Relaxed point defects in SbAsTe3 (C2/m)

Each is one defect in a periodic cell, named by the atoms that it adds and removes. Nearby atoms may have rearranged, and its site needn't be the most stable one. Unless it was free, the lattice is the bulk crystal's, which may come from another functional.

One Te vacancy (As10Sb10Te29, charge +2), relaxed in r2SCAN+rVV10:
49
Lattice="-1.5172 0 10.2323 7.3694 -10.3779 0.2278 7.3694 10.3779 0.2278" pbc="T T T"
Te 5.597 -4.145 0.585
Te 5.474 0 0.623
Te 5.597 4.152 0.585
Te 12.955 2.02 0.849
Te 12.955 -2.014 0.85
Sb 2.765 -4.179 1.526
Sb 2.746 0.002 1.498
Sb 2.766 4.184 1.526
Sb 10.083 -2.025 1.74
Sb 10.083 2.032 1.742
Te 7.383 -2.011 3.188
Te 7.384 2.017 3.187
Te 7.476 -6.119 3.372
Te 7.473 6.125 3.374
Te 3.647 -2.143 3.721
Te 3.644 2.149 3.722
Te 11.013 -4.085 3.881
Te 10.903 0.004 3.908
Te 11.009 4.089 3.882
As 8.507 -3.953 4.679
As 8.424 0.002 4.716
As 8.504 3.958 4.681
As 1.31 -2.546 4.816
As 1.308 2.55 4.816
As 4.634 0.007 5.838
As 4.777 -4.181 5.894
As 4.771 4.189 5.893
As 12.053 -2.092 6.154
As 12.052 2.095 6.155
Te 2.192 -4.251 6.739
Te 2.187 4.255 6.74
Te 2.199 0.001 6.799
Te 9.574 -2.086 7.015
Te 9.572 2.088 7.015
Te 5.77 -2.098 7.296
Te 5.772 2.104 7.294
Te 5.789 -6.217 7.377
Te 5.79 6.219 7.377
Te 13.136 0.002 7.599
Sb 3.117 -2.079 8.865
Sb 3.118 2.082 8.866
Sb 3.152 -6.295 9.041
Sb 3.154 6.301 9.042
Sb 10.476 0.003 9.095
Te 0.326 -2.093 9.854
Te 0.328 2.095 9.852
Te 7.665 -4.143 10.095
Te 7.622 0.002 10.059
Te 7.664 4.145 10.093

One Te vacancy (As10Sb10Te29, charge -2), relaxed in r2SCAN+rVV10:
49
Lattice="-1.5172 0 10.2323 7.3694 -10.3779 0.2278 7.3694 10.3779 0.2278" pbc="T T T"
Te 5.646 -4.098 0.532
Te 5.646 4.1 0.535
Te 12.949 -2.065 0.932
Te 12.952 2.066 0.93
Te 4.257 0.013 1.172
Sb 2.84 -4.179 1.454
Sb 2.838 4.179 1.454
Sb 1.321 0.01 1.616
Sb 10.137 -2.072 1.809
Sb 10.132 2.075 1.817
Te 7.545 -6.262 3.193
Te 7.555 6.274 3.204
Te 7.396 -2.143 3.254
Te 7.393 2.147 3.257
Te 3.837 -2.155 3.731
Te 3.837 2.158 3.734
Te 11.001 -4.174 3.86
As 1.281 -1.792 3.92
As 1.277 1.81 3.918
Te 11.01 4.179 3.863
Te 10.828 -0.002 3.979
As 8.306 0.006 4.649
As 8.554 -4.294 4.755
As 8.569 4.312 4.767
As 4.767 -3.842 5.886
As 4.771 3.841 5.887
As 5.017 -8.296 6.099
As 4.792 0.001 6.096
As 5.03 8.295 6.105
Te 2.29 -4.068 6.782
Te 2.222 0.004 6.771
Te 2.297 4.075 6.785
Te 9.854 -2.079 6.976
Te 9.843 2.079 6.984
Te 5.99 -6.188 7.458
Te 5.83 -2.013 7.521
Te 5.829 2.013 7.523
Te 5.998 6.184 7.464
Te 13.355 0.003 7.806
Sb 3.258 -6.177 8.839
Sb 3.264 6.176 8.838
Sb 2.839 -1.972 9.048
Sb 2.833 1.983 9.036
Sb 10.575 0 9.216
Te 7.419 -8.076 9.923
Te 7.422 8.08 9.933
Te 7.781 -4.126 10.075
Te 7.743 0.001 10.051
Te 7.776 4.127 10.076

One Te vacancy (As10Sb10Te29, charge +3, atomic moments summing to 0.7 μB), loosely relaxed in r2SCAN+rVV10:
49
Lattice="-1.5172 0 10.2323 7.3694 -10.3779 0.2278 7.3694 10.3779 0.2278" pbc="T T T"
Te 5.594 -4.149 0.585
Te 5.521 0.001 0.6
Te 5.595 4.156 0.588
Te 12.948 -2.007 0.84
Te 12.948 2.012 0.841
Sb 2.76 -4.181 1.528
Sb 2.812 0.001 1.519
Sb 2.76 4.187 1.528
Sb 10.082 -2.021 1.74
Sb 10.081 2.026 1.739
Te 7.366 -2.012 3.165
Te 7.364 2.016 3.166
Te 7.459 -6.119 3.365
Te 7.459 6.126 3.368
Te 3.628 -2.142 3.723
Te 3.625 2.146 3.725
Te 10.979 -4.091 3.883
Te 10.882 0.004 3.904
Te 10.974 4.094 3.883
As 8.466 -3.943 4.67
As 8.399 0.002 4.693
As 8.462 3.945 4.672
As 1.289 -2.56 4.823
As 1.285 2.563 4.82
As 4.806 -4.166 5.915
As 4.649 0.009 5.86
As 4.793 4.177 5.913
As 12.071 -2.109 6.144
As 12.069 2.112 6.141
Te 2.212 -4.253 6.733
Te 2.2 4.254 6.738
Te 2.211 0.002 6.801
Te 9.586 -2.091 7.01
Te 9.584 2.094 7.012
Te 5.773 -2.092 7.334
Te 5.773 2.104 7.329
Te 5.811 -6.225 7.387
Te 5.811 6.225 7.388
Te 13.153 0.003 7.572
Sb 3.118 -2.08 8.862
Sb 3.12 2.084 8.864
Sb 3.156 -6.295 9.032
Sb 3.155 6.3 9.031
Sb 10.491 0.002 9.069
Te 0.318 -2.071 9.883
Te 0.32 2.074 9.883
Te 7.651 0 10.045
Te 7.665 -4.15 10.101
Te 7.667 4.156 10.1

One Sb vacancy (As10Sb9Te30, charge -3), relaxed in r2SCAN+rVV10:
49
Lattice="-1.5172 0 10.2323 7.3694 -10.3779 0.2278 7.3694 10.3779 0.2278" pbc="T T T"
Te 5.539 -4.136 0.597
Te 5.538 4.14 0.599
Te 5.436 0.001 0.661
Te 12.898 -2.11 0.883
Te 12.901 2.109 0.883
Sb 10.062 -6.2 1.694
Sb 10.067 -2.076 1.749
Sb 10.071 2.08 1.745
Sb 10.064 6.201 1.692
Te 1.111 -0.001 2.387
Te 7.309 -2.153 3.213
Te 7.308 2.156 3.207
Te 7.403 -6.281 3.301
Te 7.405 6.284 3.294
Te 3.681 -2.097 3.767
Te 3.683 2.101 3.764
Te 10.913 -4.101 3.892
Te 10.729 0.002 3.913
Te 10.912 4.103 3.893
As 1.131 -1.974 4.361
As 1.132 1.97 4.357
As 8.225 0.001 4.586
As 8.455 4.238 4.745
As 8.461 -4.242 4.756
As 4.564 -3.853 5.711
As 4.561 3.855 5.713
As 4.718 0.001 6.084
As 5.03 -8.31 6.168
As 5.029 8.306 6.169
Te 2.143 -4.092 6.704
Te 2.139 4.094 6.702
Te 2.179 0 6.839
Te 9.822 -2.035 6.973
Te 9.824 2.035 6.972
Te 5.769 -2.087 7.396
Te 5.765 2.089 7.398
Te 5.901 -6.254 7.569
Te 5.901 6.251 7.571
Te 13.336 -0.002 7.898
Sb 3.172 -6.188 8.822
Sb 3.171 6.189 8.823
Sb 2.969 -1.967 9.094
Sb 2.969 1.967 9.097
Sb 10.482 0 9.214
Te 0.171 -2.022 10.002
Te 7.64 0 9.983
Te 0.173 2.021 10.003
Te 7.628 -4.151 10.056
Te 7.626 4.154 10.053

One As vacancy (As9Sb10Te30, charge -3), loosely relaxed in r2SCAN+rVV10:
49
Lattice="-1.5172 0 10.2323 7.3694 -10.3779 0.2278 7.3694 10.3779 0.2278" pbc="T T T"
Te 5.611 0.001 0.527
Te 5.542 -4.141 0.584
Te 5.541 4.132 0.579
Te 12.894 -2.042 0.819
Te 12.891 2.039 0.82
Sb 2.807 -0.001 1.456
Sb 2.767 -4.046 1.56
Sb 2.77 4.043 1.555
Sb 10.053 -2.119 1.751
Sb 10.052 2.116 1.754
Te 0.095 -0.003 3.149
Te 7.361 -2.096 3.237
Te 7.357 2.091 3.234
Te 7.409 -6.349 3.329
Te 7.409 6.35 3.333
Te 3.72 -2.023 3.672
Te 3.71 2.021 3.676
Te 10.926 -4.159 3.901
Te 10.887 -0.004 3.893
Te 10.912 4.157 3.91
As 8.402 -4.216 4.647
As 1.274 -1.984 4.612
As 1.257 1.988 4.603
As 8.388 4.213 4.647
As 8.414 -0.002 4.707
As 4.986 -4.201 6.081
As 4.988 4.201 6.078
As 11.985 -2.065 6.2
As 11.978 2.064 6.2
Te 2.4 -4.151 6.716
Te 2.401 4.149 6.713
Te 2.109 -0.005 6.788
Te 9.476 -2.112 7.01
Te 9.471 2.108 7.016
Te 5.897 -2.126 7.391
Te 5.895 2.122 7.388
Te 5.822 -6.381 7.492
Te 5.824 6.377 7.491
Te 13.024 -0.001 7.661
Sb 3.218 -1.985 8.701
Sb 3.22 1.982 8.697
Sb 10.337 -0.001 9.109
Sb 10.444 -4.19 9.206
Sb 10.444 4.187 9.208
Te 0.349 -2.081 9.827
Te 0.342 2.071 9.829
Te 7.617 -4.228 10.113
Te 7.529 -0.002 10.116
Te 7.614 4.224 10.117

One interstitial Te atom (As10Sb10Te31, charge -2), relaxed in r2SCAN+rVV10:
51
Lattice="-1.5172 0 10.2323 7.3694 -10.3779 0.2278 7.3694 10.3779 0.2278" pbc="T T T"
Te 5.699 3.996 0.416
Te 5.735 -4.143 0.473
Te 13.052 -1.901 0.642
Te 5.548 -0.061 0.66
Te 12.915 2.131 0.86
Sb 2.853 4.122 1.319
Sb 2.682 0.038 1.436
Sb 10.206 -2.028 1.538
Sb 2.899 -4.146 1.557
Sb 10.059 2.043 1.632
Te 4.534 6.253 2.54
Te 7.235 -6.207 2.962
Te 7.227 -2.063 2.98
Te 0.057 -0.071 3.125
Te 7.428 2.174 3.355
Te 7.74 6.222 3.488
Te 3.846 -2.046 3.71
Te 3.482 2.19 3.654
Te 10.862 -0.097 3.87
Te 11.234 4.114 3.903
As 0.927 2.125 4.311
As 8.32 -0.032 4.555
As 7.117 -4.145 4.691
As 1.424 -2.162 4.813
Te 10.323 -4.178 4.927
As 8.795 4.175 4.981
As 4.68 -4.153 5.324
As 5.009 0.034 5.99
As 4.52 4.231 5.96
As 11.871 -2.183 6.171
As 12.37 2.04 6.198
Te 2.435 0.003 6.645
Te 1.943 -4.147 6.876
Te 9.799 2.089 6.867
Te 2.098 4.009 7.039
Te 9.45 -1.947 7.245
Te 5.891 -6.201 7.279
Te 5.879 -2.116 7.29
Te 5.668 6.228 7.4
Te 5.896 2.075 7.517
Te 13.253 -0.006 7.714
Sb 3.268 -6.182 8.799
Sb 3.232 -2.123 8.78
Sb 3.236 1.945 8.87
Sb 10.423 -4.154 9.089
Sb 10.587 0.116 9.055
Te 0.265 1.969 9.745
Te 0.369 -2.131 9.89
Te 7.62 0.118 9.947
Te 7.596 -4.149 9.953
Te 7.758 4.226 10.101

One interstitial Sb atom (As10Sb11Te30, charge +5), loosely relaxed in r2SCAN+rVV10:
51
Lattice="-1.5172 0 10.2323 7.3694 -10.3779 0.2278 7.3694 10.3779 0.2278" pbc="T T T"
Sb 7.367 -1.956 0.235
Te 5.419 -4.08 0.557
Te 5.194 0.024 0.631
Te 5.802 8.25 0.644
Te 5.623 4.148 0.666
Te 13.016 2.224 0.833
Sb 2.326 -0.008 1.532
Sb 10.134 2.146 1.641
Sb 2.804 4.044 1.63
Sb 9.944 6.284 1.804
Sb 10.444 -2.115 2
Te 7.396 2.094 3.082
Te 7.576 -2.048 3.209
Te -0.165 -0.044 3.155
Te 7.43 -6.131 3.327
Te 7.364 6.187 3.355
Te 3.497 -2.007 3.535
Te 3.446 2.003 3.652
Te 10.952 0.071 3.944
Te 11.113 -4.202 3.997
Te 10.959 4.158 3.969
As 0.927 2.083 4.459
As 1.124 -2.107 4.618
As 8.389 0.092 4.568
As 8.354 4.048 4.688
As 8.705 -4.452 5.036
As 4.518 -4.457 5.646
As 4.872 4.052 6.006
As 12.098 -2.103 6.078
As 4.849 0.085 6.129
As 12.285 2.079 6.227
Te 2.114 -4.196 6.695
Te 2.282 0.068 6.739
Te 2.267 4.16 6.721
Te 9.768 2.005 7.043
Te 9.724 -2.002 7.156
Te 5.856 6.187 7.344
Te 5.791 -6.136 7.356
Te 5.655 -2.054 7.493
Te 13.385 -0.043 7.536
Te 5.834 2.095 7.609
Sb 2.782 -2.11 8.692
Sb 3.268 6.286 8.886
Sb 3.091 2.144 9.042
Sb 10.421 4.048 9.061
Sb 10.903 -0.002 9.165
Te 0.218 2.221 9.854
Te 7.595 4.148 10.023
Te 7.423 8.248 10.046
Te 7.794 -4.09 10.146
Te 8.039 0.013 10.067

One interstitial Sb atom (As10Sb11Te30, charge +3), relaxed in r2SCAN+rVV10:
51
Lattice="-1.5172 0 10.2323 7.3694 -10.3779 0.2278 7.3694 10.3779 0.2278" pbc="T T T"
Te 5.861 8.302 0.539
Te 5.61 4.104 0.574
Te 5.421 -4.158 0.662
Te 5.435 0.011 0.655
Sb 7.532 -2.076 0.808
Te 12.981 2.12 0.81
Sb 2.783 4.161 1.478
Sb 2.535 0.002 1.616
Sb 10.48 -2.078 1.684
Sb 10.151 2.06 1.709
Sb 9.885 6.219 1.835
Te -0.075 0.066 3.07
Te 7.395 -6.155 3.23
Te 7.4 1.999 3.242
Te 7.287 6.159 3.306
Te 3.394 -2.082 3.704
Te 3.555 2.074 3.705
Te 7.026 -2.074 3.841
Te 10.947 -4.118 3.89
Te 10.956 -0.036 3.892
Te 10.922 4.148 3.931
As 0.935 -2.076 4.516
As 1.044 2.182 4.466
As 8.414 4.041 4.702
As 8.469 -4.205 4.795
As 8.482 0.051 4.807
As 4.854 3.983 5.886
As 4.685 -4.147 6.009
As 12.155 -2.07 6.029
As 4.682 -0.007 6.005
As 12.211 2.245 6.099
Te 2.369 4.145 6.741
Te 2.197 -4.141 6.815
Te 2.195 -0.016 6.811
Te 9.744 -2.076 7.033
Te 9.733 2.079 6.968
Te 5.96 6.172 7.19
Te 13.325 0.054 7.413
Te 5.794 -6.162 7.453
Te 5.691 -2.079 7.536
Te 5.797 2.001 7.458
Sb 3.444 6.196 8.787
Sb 2.892 -2.077 8.927
Sb 3.034 2.117 8.882
Sb 10.814 0.033 9.019
Sb 10.407 4.109 9.12
Te 7.947 -4.209 9.883
Te 0.108 -2.075 9.911
Te 7.948 0.044 9.88
Te 0.216 2.105 9.874
Te 7.579 4.111 10.104

One interstitial Sb atom (As10Sb11Te30, charge +4, atomic moments summing to 0.6 μB), relaxed in r2SCAN+rVV10:
51
Lattice="-1.5172 0 10.2323 7.3694 -10.3779 0.2278 7.3694 10.3779 0.2278" pbc="T T T"
Sb 7.369 -1.994 0.23
Te 5.421 -4.123 0.615
Te 5.199 0.044 0.647
Te 5.616 4.136 0.642
Te 13.025 2.226 0.82
Te 13.137 -2.129 0.871
Sb 2.342 0.008 1.553
Sb 2.808 4.079 1.641
Sb 10.165 2.129 1.665
Sb 9.945 6.275 1.833
Sb 10.436 -2.103 1.959
Te 7.408 2.068 3.093
Te -0.169 -0.015 3.171
Te 7.428 -6.121 3.322
Te 7.44 -2.098 3.32
Te 7.349 6.172 3.358
Te 3.482 -2.006 3.582
Te 3.443 2.016 3.664
Te 10.938 0.053 3.947
Te 11.116 -4.196 3.996
Te 10.969 4.182 3.988
As 0.932 2.11 4.476
As 1.087 -2.103 4.6
As 8.375 0.043 4.593
As 8.382 4.042 4.69
As 8.686 -4.388 4.987
As 4.537 -4.392 5.699
As 4.846 4.046 6.006
As 12.137 -2.099 6.097
As 4.857 0.04 6.1
As 12.284 2.107 6.209
Te 2.109 -4.193 6.694
Te 2.292 0.052 6.74
Te 2.257 4.184 6.705
Te 9.777 2.017 7.032
Te 9.739 -1.998 7.108
Te 5.871 6.172 7.343
Te 5.791 -6.126 7.365
Te 5.787 -2.099 7.379
Te 13.394 -0.017 7.518
Te 5.825 2.067 7.598
Sb 2.789 -2.102 8.733
Sb 3.264 6.28 8.854
Sb 3.063 2.13 9.02
Sb 10.892 0.016 9.15
Sb 10.415 4.083 9.051
Te 0.089 -2.129 9.822
Te 0.212 2.218 9.868
Te 8.034 0.037 10.044
Te 7.598 4.131 10.046
Te 7.791 -4.135 10.085

One interstitial Sb atom (As10Sb11Te30, charge +2, atomic moments summing to 0.5 μB), relaxed in r2SCAN+rVV10:
51
Lattice="-1.5172 0 10.2323 7.3694 -10.3779 0.2278 7.3694 10.3779 0.2278" pbc="T T T"
Sb 7.408 -2.079 0.339
Te 5.369 -4.182 0.643
Te 5.376 0.031 0.635
Te 5.658 4.067 0.588
Te 13.034 2.161 0.814
Te 13.09 -2.078 0.851
Sb 2.506 -0.007 1.576
Sb 2.854 4.125 1.554
Sb 10.376 -2.076 1.815
Sb 10.223 2.095 1.779
Sb 9.865 6.226 1.796
Te -0.069 0.064 3.107
Te 7.46 -6.149 3.235
Te 7.462 1.996 3.233
Te 7.3 6.158 3.342
Te 3.452 -2.08 3.649
Te 7.303 -2.08 3.574
Te 3.588 2.047 3.711
Te 10.956 4.174 3.94
Te 11.002 -4.156 3.951
Te 11 0.001 3.952
As 1.003 -2.079 4.525
As 1.066 2.179 4.478
As 8.438 4.04 4.712
As 8.516 -4.227 4.814
As 8.512 0.071 4.81
As 4.666 -4.228 5.914
As 4.668 0.077 5.915
As 4.786 4.045 5.933
As 12.197 -2.075 6.13
As 12.154 2.186 6.15
Te 2.184 -4.177 6.746
Te 2.185 0.021 6.747
Te 2.29 4.166 6.78
Te 9.665 2.059 7.007
Te 9.762 -2.075 7.072
Te 5.947 6.158 7.291
Te 5.766 -6.166 7.429
Te 5.705 -2.077 7.42
Te 5.769 2.013 7.431
Te 13.319 0.066 7.51
Sb 2.83 -2.076 8.81
Sb 3.033 2.115 8.895
Sb 3.383 6.205 8.857
Sb 10.766 0.026 9.09
Sb 10.402 4.113 9.123
Te 0.084 -2.077 9.883
Te 0.219 2.146 9.882
Te 7.927 -4.238 9.995
Te 7.938 0.075 9.99
Te 7.581 4.073 10.109

One interstitial As atom (As11Sb10Te30, charge +5), loosely relaxed in r2SCAN+rVV10:
51
Lattice="-1.5172 0 10.2323 7.3694 -10.3779 0.2278 7.3694 10.3779 0.2278" pbc="T T T"
As 7.437 -2.037 0.382
Te 5.891 8.274 0.519
Te 5.412 -4.063 0.567
Te 5.356 -0.016 0.6
Te 5.629 4.136 0.626
Te 12.981 2.139 0.813
Sb 2.77 4.067 1.54
Sb 2.453 0.003 1.551
Sb 10.086 2.128 1.659
Sb 9.894 6.266 1.834
Sb 10.425 -2.119 2.01
Te 7.708 -2.003 3.092
Te -0.073 -0.032 3.104
Te 7.455 -6.163 3.314
Te 7.476 2.065 3.266
Te 7.356 6.227 3.363
Te 3.551 -2.022 3.556
Te 3.506 2.038 3.599
Te 11.108 0.065 3.901
Te 10.981 4.205 3.941
Te 11.142 -4.23 3.955
As 0.999 2.065 4.452
As 1.169 -2.064 4.637
As 8.429 4.127 4.738
As 8.654 0.23 4.813
As 8.733 -4.507 5.01
As 4.522 -4.354 5.744
As 12.047 -2.076 6.025
As 4.851 4.029 5.971
As 4.752 0.019 6.067
As 12.186 2.129 6.184
Te 2.096 -4.182 6.749
Te 2.209 0.041 6.75
Te 2.251 4.109 6.693
Te 9.644 2.063 6.955
Te 9.663 -2.055 7.089
Te 5.819 6.178 7.304
Te 5.732 -6.147 7.39
Te 5.515 -2.076 7.546
Te 13.263 0.002 7.502
Te 5.784 2.037 7.55
Sb 2.804 -2.094 8.779
Sb 3.283 6.264 8.867
Sb 10.761 -0.018 9.086
Sb 3.102 2.099 9.051
Sb 10.453 4.122 9.196
Te 0.217 2.17 9.834
Te 7.718 -4.054 10.102
Te 7.863 -0.039 10.094
Te 7.569 4.134 10.059
Te 7.342 8.273 10.098

One interstitial As atom (As11Sb10Te30, charge +3), loosely relaxed in r2SCAN+rVV10:
51
Lattice="-1.5172 0 10.2323 7.3694 -10.3779 0.2278 7.3694 10.3779 0.2278" pbc="T T T"
Te 5.805 -8.23 0.626
Te 5.636 -4.125 0.567
Te 5.811 0.021 0.683
Te 5.581 4.233 0.694
Te 12.945 -2.061 0.927
Sb 2.766 -4.113 1.49
Sb 2.904 -0.01 1.556
Sb 9.932 -6.273 1.726
Sb 9.97 -1.948 1.712
Sb 10.286 2.171 1.752
Te 7.209 -6.735 3.019
Te 7.214 -1.469 3.032
Te 0.183 -0.209 2.986
Te 7.547 2.398 3.163
Te 7.465 6.255 3.231
Te 3.703 -2.089 3.717
Te 3.605 2.093 3.672
Te 10.966 0.072 3.881
Te 11.088 4.254 3.94
Te 10.327 -4.116 4.07
As 1.177 -2.175 4.517
As 1.235 1.586 4.653
As 8.536 0.521 4.754
As 8.569 4.305 4.759
As 8.144 -5.385 5.127
As 8.16 -2.866 5.119
As 4.747 0.005 5.778
As 4.706 -4.097 5.883
As 4.739 4.202 5.868
As 12.107 2.163 5.994
As 12.111 -2.062 6.093
Te 2.273 0.015 6.721
Te 2.284 -4.101 6.881
Te 9.648 2.125 6.942
Te 2.276 3.936 6.957
Te 9.641 -1.786 7.166
Te 5.893 2.168 7.197
Te 5.843 -6.235 7.275
Te 5.83 -1.963 7.296
Te 5.787 6.267 7.295
Te 13.256 -0.018 7.414
Sb 3.194 -6.154 8.912
Sb 3.215 -2.078 8.993
Sb 3.366 2.102 9.039
Sb 10.741 0.064 9.248
Sb 10.493 -4.107 9.258
Te 0.473 1.998 9.78
Te 0.371 -2.019 9.869
Te 7.852 0.16 10.002
Te 7.627 -4.111 10.064
Te 7.743 4.185 10.073

One interstitial As atom (As11Sb10Te30, charge +4, atomic moments summing to 0.6 μB), loosely relaxed in r2SCAN+rVV10:
51
Lattice="-1.5172 0 10.2323 7.3694 -10.3779 0.2278 7.3694 10.3779 0.2278" pbc="T T T"
As 7.395 -2.109 0.462
Te 5.472 -4.122 0.575
Te 5.312 0.039 0.632
Te 5.596 4.154 0.609
Te 13.117 -2.115 0.802
Te 12.973 2.18 0.775
Sb 2.474 0.001 1.5
Sb 2.758 4.072 1.601
Sb 10.126 2.158 1.716
Sb 9.999 6.258 1.819
Sb 10.437 -2.112 1.975
Te -0.1 -0.032 3.107
Te 7.459 -2.122 3.17
Te 7.424 2.114 3.15
Te 7.414 6.228 3.325
Te 7.459 -6.207 3.361
Te 3.573 -2.003 3.54
Te 3.526 2.036 3.587
Te 10.962 0.06 3.94
Te 10.982 4.202 3.92
Te 11.151 -4.232 3.982
As 8.384 0.018 4.512
As 1.021 2.024 4.475
As 1.154 -2.058 4.569
As 8.473 4.103 4.721
As 8.759 -4.522 5.056
As 4.702 -4.169 5.889
As 4.779 0.013 6.009
As 4.809 4.052 5.986
As 12.054 -2.058 6.096
As 12.179 2.172 6.213
Te 2.199 -4.13 6.719
Te 2.244 0.023 6.741
Te 2.214 4.095 6.724
Te 9.672 2.074 7.026
Te 9.634 -2.03 7.063
Te 5.769 -6.127 7.45
Te 5.804 -2.077 7.362
Te 5.791 6.181 7.363
Te 5.798 2.053 7.508
Te 13.216 0.014 7.573
Sb 2.904 -2.085 8.796
Sb 3.222 6.287 8.888
Sb 3.104 2.094 9.024
Sb 10.373 4.082 9.051
Sb 10.68 0 9.161
Te 0.197 -2.125 9.805
Te 0.244 2.194 9.829
Te 7.699 -4.051 10.131
Te 7.57 4.128 10.076
Te 7.817 -0.022 10.162

One interstitial As atom (As11Sb10Te30, charge +2, atomic moments summing to 0.6 μB), loosely relaxed in r2SCAN+rVV10:
51
Lattice="-1.5172 0 10.2323 7.3694 -10.3779 0.2278 7.3694 10.3779 0.2278" pbc="T T T"
Te 5.62 -4.119 0.541
Te 5.773 0.02 0.612
Te 5.574 4.219 0.734
Te 13.139 2.143 0.801
Te 12.953 -2.043 0.984
Sb 2.77 -4.113 1.491
Sb 2.923 -0.001 1.554
Sb 9.938 -6.275 1.712
Sb 9.972 -1.957 1.706
Sb 10.299 2.164 1.753
Te 7.191 -6.727 2.945
Te 7.195 -1.496 2.964
Te 0.179 -0.175 2.981
Te 7.556 2.357 3.179
Te 7.454 6.262 3.245
Te 3.701 -2.081 3.701
Te 3.616 2.113 3.681
Te 10.978 0.055 3.892
Te 11.082 4.242 3.917
Te 10.296 -4.125 4.079
As 1.182 -2.158 4.511
As 1.226 1.637 4.616
As 8.57 4.304 4.745
As 8.546 0.475 4.76
As 8.063 -5.359 5.018
As 8.087 -2.894 5.009
As 4.772 0.038 5.823
As 4.723 -4.095 5.929
As 12.134 2.131 6.034
As 4.786 4.243 5.951
As 12.153 -2.093 6.174
Te 2.28 0.072 6.719
Te 2.262 -4.102 6.851
Te 9.661 2.079 6.944
Te 2.336 4.046 6.978
Te 9.695 -1.896 7.187
Te 5.92 2.129 7.228
Te 5.823 -6.221 7.303
Te 5.812 -1.979 7.325
Te 13.283 0.026 7.442
Te 5.831 6.271 7.404
Sb 3.174 -6.169 8.904
Sb 3.187 -2.057 8.961
Sb 3.345 2.151 9
Sb 3.157 6.276 9.075
Sb 10.719 0.001 9.216
Te 0.471 2.015 9.759
Te 0.354 -2.002 9.897
Te 7.848 0.127 9.99
Te 7.642 -4.114 10.05
Te 7.726 4.174 10.103

Te in place of one As atom (As9Sb10Te31, charge +1), relaxed in r2SCAN+rVV10:
50
Lattice="-1.5172 0 10.2323 7.3694 -10.3779 0.2278 7.3694 10.3779 0.2278" pbc="T T T"
Te 5.55 -4.166 0.58
Te 5.578 0 0.572
Te 5.551 4.166 0.578
Te 12.946 -2.074 0.812
Te 12.946 2.07 0.812
Sb 2.769 -0.001 1.564
Sb 10.102 -6.194 1.75
Sb 10.13 -2.056 1.769
Sb 10.131 2.054 1.771
Sb 10.101 6.195 1.753
Te 0.048 -0.001 3.014
Te 7.407 -6.203 3.238
Te 7.418 -2.071 3.245
Te 7.417 2.072 3.243
Te 7.408 6.208 3.241
Te 3.605 -2.104 3.671
Te 3.602 2.107 3.673
Te 10.975 -4.145 3.893
Te 10.977 0 3.912
Te 10.973 4.145 3.898
As 1.095 2.095 4.446
As 1.1 -2.092 4.45
As 8.477 -4.141 4.7
As 8.47 -0.001 4.7
As 8.472 4.141 4.699
As 4.738 -4.237 5.978
Te 4.745 -0.003 6.001
As 4.735 4.23 5.975
As 12.16 -2.064 6.186
As 12.16 2.059 6.188
Te 2.244 -4.169 6.782
Te 2.053 -0.003 6.825
Te 2.241 4.165 6.781
Te 9.653 -2.067 6.983
Te 9.654 2.063 6.985
Te 5.822 -6.267 7.444
Te 5.821 6.262 7.44
Te 5.859 -2.235 7.485
Te 5.857 2.23 7.483
Te 13.227 -0.005 7.659
Sb 3.086 -2.103 8.948
Sb 3.087 2.099 8.95
Sb 10.465 -4.119 9.134
Sb 10.465 4.116 9.138
Sb 10.479 -0.002 9.155
Te 0.291 -2.081 9.888
Te 0.291 2.078 9.888
Te 7.655 -4.123 10.102
Te 7.673 0 10.07
Te 7.654 4.12 10.107

Sb in place of one Te atom (As10Sb11Te29, charge -1), loosely relaxed in r2SCAN+rVV10:
50
Lattice="-1.5172 0 10.2323 7.3694 -10.3779 0.2278 7.3694 10.3779 0.2278" pbc="T T T"
Te 5.601 -4.149 0.613
Te 5.601 4.155 0.611
Te 5.548 0.004 0.655
Te 12.979 -2.089 0.808
Te 12.981 2.095 0.813
Sb 2.514 0.002 1.491
Sb 2.795 -4.135 1.57
Sb 2.793 4.143 1.57
Sb 10.157 -2.081 1.779
Sb 10.16 2.089 1.782
Sb -0.098 0.008 2.781
Te 7.376 -6.216 3.201
Te 7.376 6.22 3.2
Te 7.423 -2.069 3.283
Te 7.426 2.078 3.281
Te 3.487 -2.029 3.724
Te 3.495 2.034 3.719
Te 10.968 -4.159 3.93
Te 11.028 0.002 3.912
Te 10.971 4.167 3.931
As 0.911 -2.025 4.35
As 0.921 2.03 4.352
As 8.464 -4.166 4.71
As 8.51 0.003 4.716
As 8.467 4.172 4.712
As 4.723 -4.052 5.946
As 4.723 4.057 5.944
As 4.788 0.001 5.99
As 12.2 -2.077 6.249
As 12.202 2.084 6.25
Te 2.269 -4.116 6.817
Te 2.302 0 6.825
Te 2.27 4.118 6.814
Te 9.675 -2.078 6.997
Te 9.676 2.081 6.998
Te 5.827 -6.181 7.397
Te 5.85 -2.058 7.426
Te 5.849 2.06 7.424
Te 5.828 6.183 7.396
Te 13.24 0.001 7.692
Sb 3.127 -6.181 8.877
Sb 3.129 6.184 8.874
Sb 3.155 -2.013 8.979
Sb 3.152 2.017 8.975
Sb 10.496 0.004 9.176
Te 0.302 -2.095 9.848
Te 0.3 2.098 9.848
Te 7.686 -4.162 10.106
Te 7.667 0.006 10.121
Te 7.686 4.169 10.105
